Relaxed surfaces of Th5Sb6Cs2 (R-3m)

Miller indices refer to the conventional cell with roughly a = 4.5 Å, c = 82.4 Å. A slab's termination, or an adsorbate's site, needn't be the most stable one. Unless it was free, the lattice is the bulk crystal's, which may come from another functional.

A (0001) slab (2 Cs, 6 Sb and 5 Th atoms), relaxed in r2SCAN+rVV10:
13
Lattice="4.5554 0 0 -2.2777 3.9451 0 0 0 39.4935" pbc="T T F"
Cs 0 0 8.245
Sb 0 2.63 10.741
Th 2.278 1.315 12.473
Sb 0 0 14.331
Th 0 2.63 16.162
Sb 2.278 1.315 17.95
Th 0 0 19.747
Sb 0 2.63 21.543
Th 2.278 1.315 23.331
Sb 0 0 25.163
Th 0 2.63 27.021
Sb 2.278 1.315 28.752
Cs 0 0 31.248

A (10-17) slab (10 Cs, 30 Sb and 25 Th atoms), relaxed in r2SCAN+rVV10 with the first 23 atoms held:
65
Lattice="4.5554 0 0 -2.2777 29.9543 0 0 0 39.3107" pbc="T T F"
Sb 2.278 15.735 16.163
Sb 0 27.217 16.601
Th 0 17.767 16.889
Th 2.278 29.313 17.306
Sb 2.278 19.954 17.565
Sb 2.278 1.514 17.992
Th 0 22.109 18.251
Th 0 3.7 18.668
Sb 2.278 24.205 18.955
Sb 2.278 5.733 19.393
Cs 2.278 14.107 19.453
Th 0 26.317 19.655
Cs 0 8.573 19.858
Sb 0 16.947 19.917
Sb 2.278 28.429 20.355
Th 2.278 18.98 20.643
Th 2.278 0.571 21.06
Sb 0 21.166 21.319
Sb 0 2.726 21.746
Th 2.278 23.321 22.005
Th 2.278 4.913 22.422
Sb 0 25.418 22.71
Sb 0 6.945 23.148
Cs 0 13.742 5.209
Sb 2.278 14.43 7.851
Th 0 15.938 9.35
Sb 2.278 18.04 10.072
Cs 2.278 12.089 10.739
Th 0 19.984 11.11
Sb 2.278 22.139 11.315
Sb 0 14.669 12.157
Th 0 24.02 12.433
Sb 2.278 26.208 12.631
Th 2.278 16.691 13.127
Th 0 28.103 13.719
Sb 0 18.79 13.924
Sb 0 0.324 14.073
Th 2.278 20.987 14.461
Th 2.278 2.294 15.059
Sb 0 23.022 15.311
Cs 0 12.908 15.4
Sb 0 4.358 15.527
Th 2.278 25.172 15.819
Cs 2.278 7.18 15.857
Cs 0 15.5 23.453
Th 2.278 27.462 23.492
Sb 2.278 18.322 23.784
Cs 2.278 9.772 23.911
Sb 0 29.612 23.999
Th 0 20.386 24.251
Th 0 1.693 24.849
Sb 2.278 22.356 25.238
Sb 2.278 3.89 25.386
Th 0 24.531 25.592
Th 0 5.989 26.184
Sb 2.278 26.426 26.679
Th 0 28.614 26.878
Sb 2.278 8.011 27.154
Sb 0 0.541 27.995
Th 2.278 2.696 28.201
Cs 0 10.591 28.571
Sb 0 4.64 29.239
Th 2.278 6.742 29.96
Sb 0 8.25 31.46
Cs 2.278 8.937 34.102
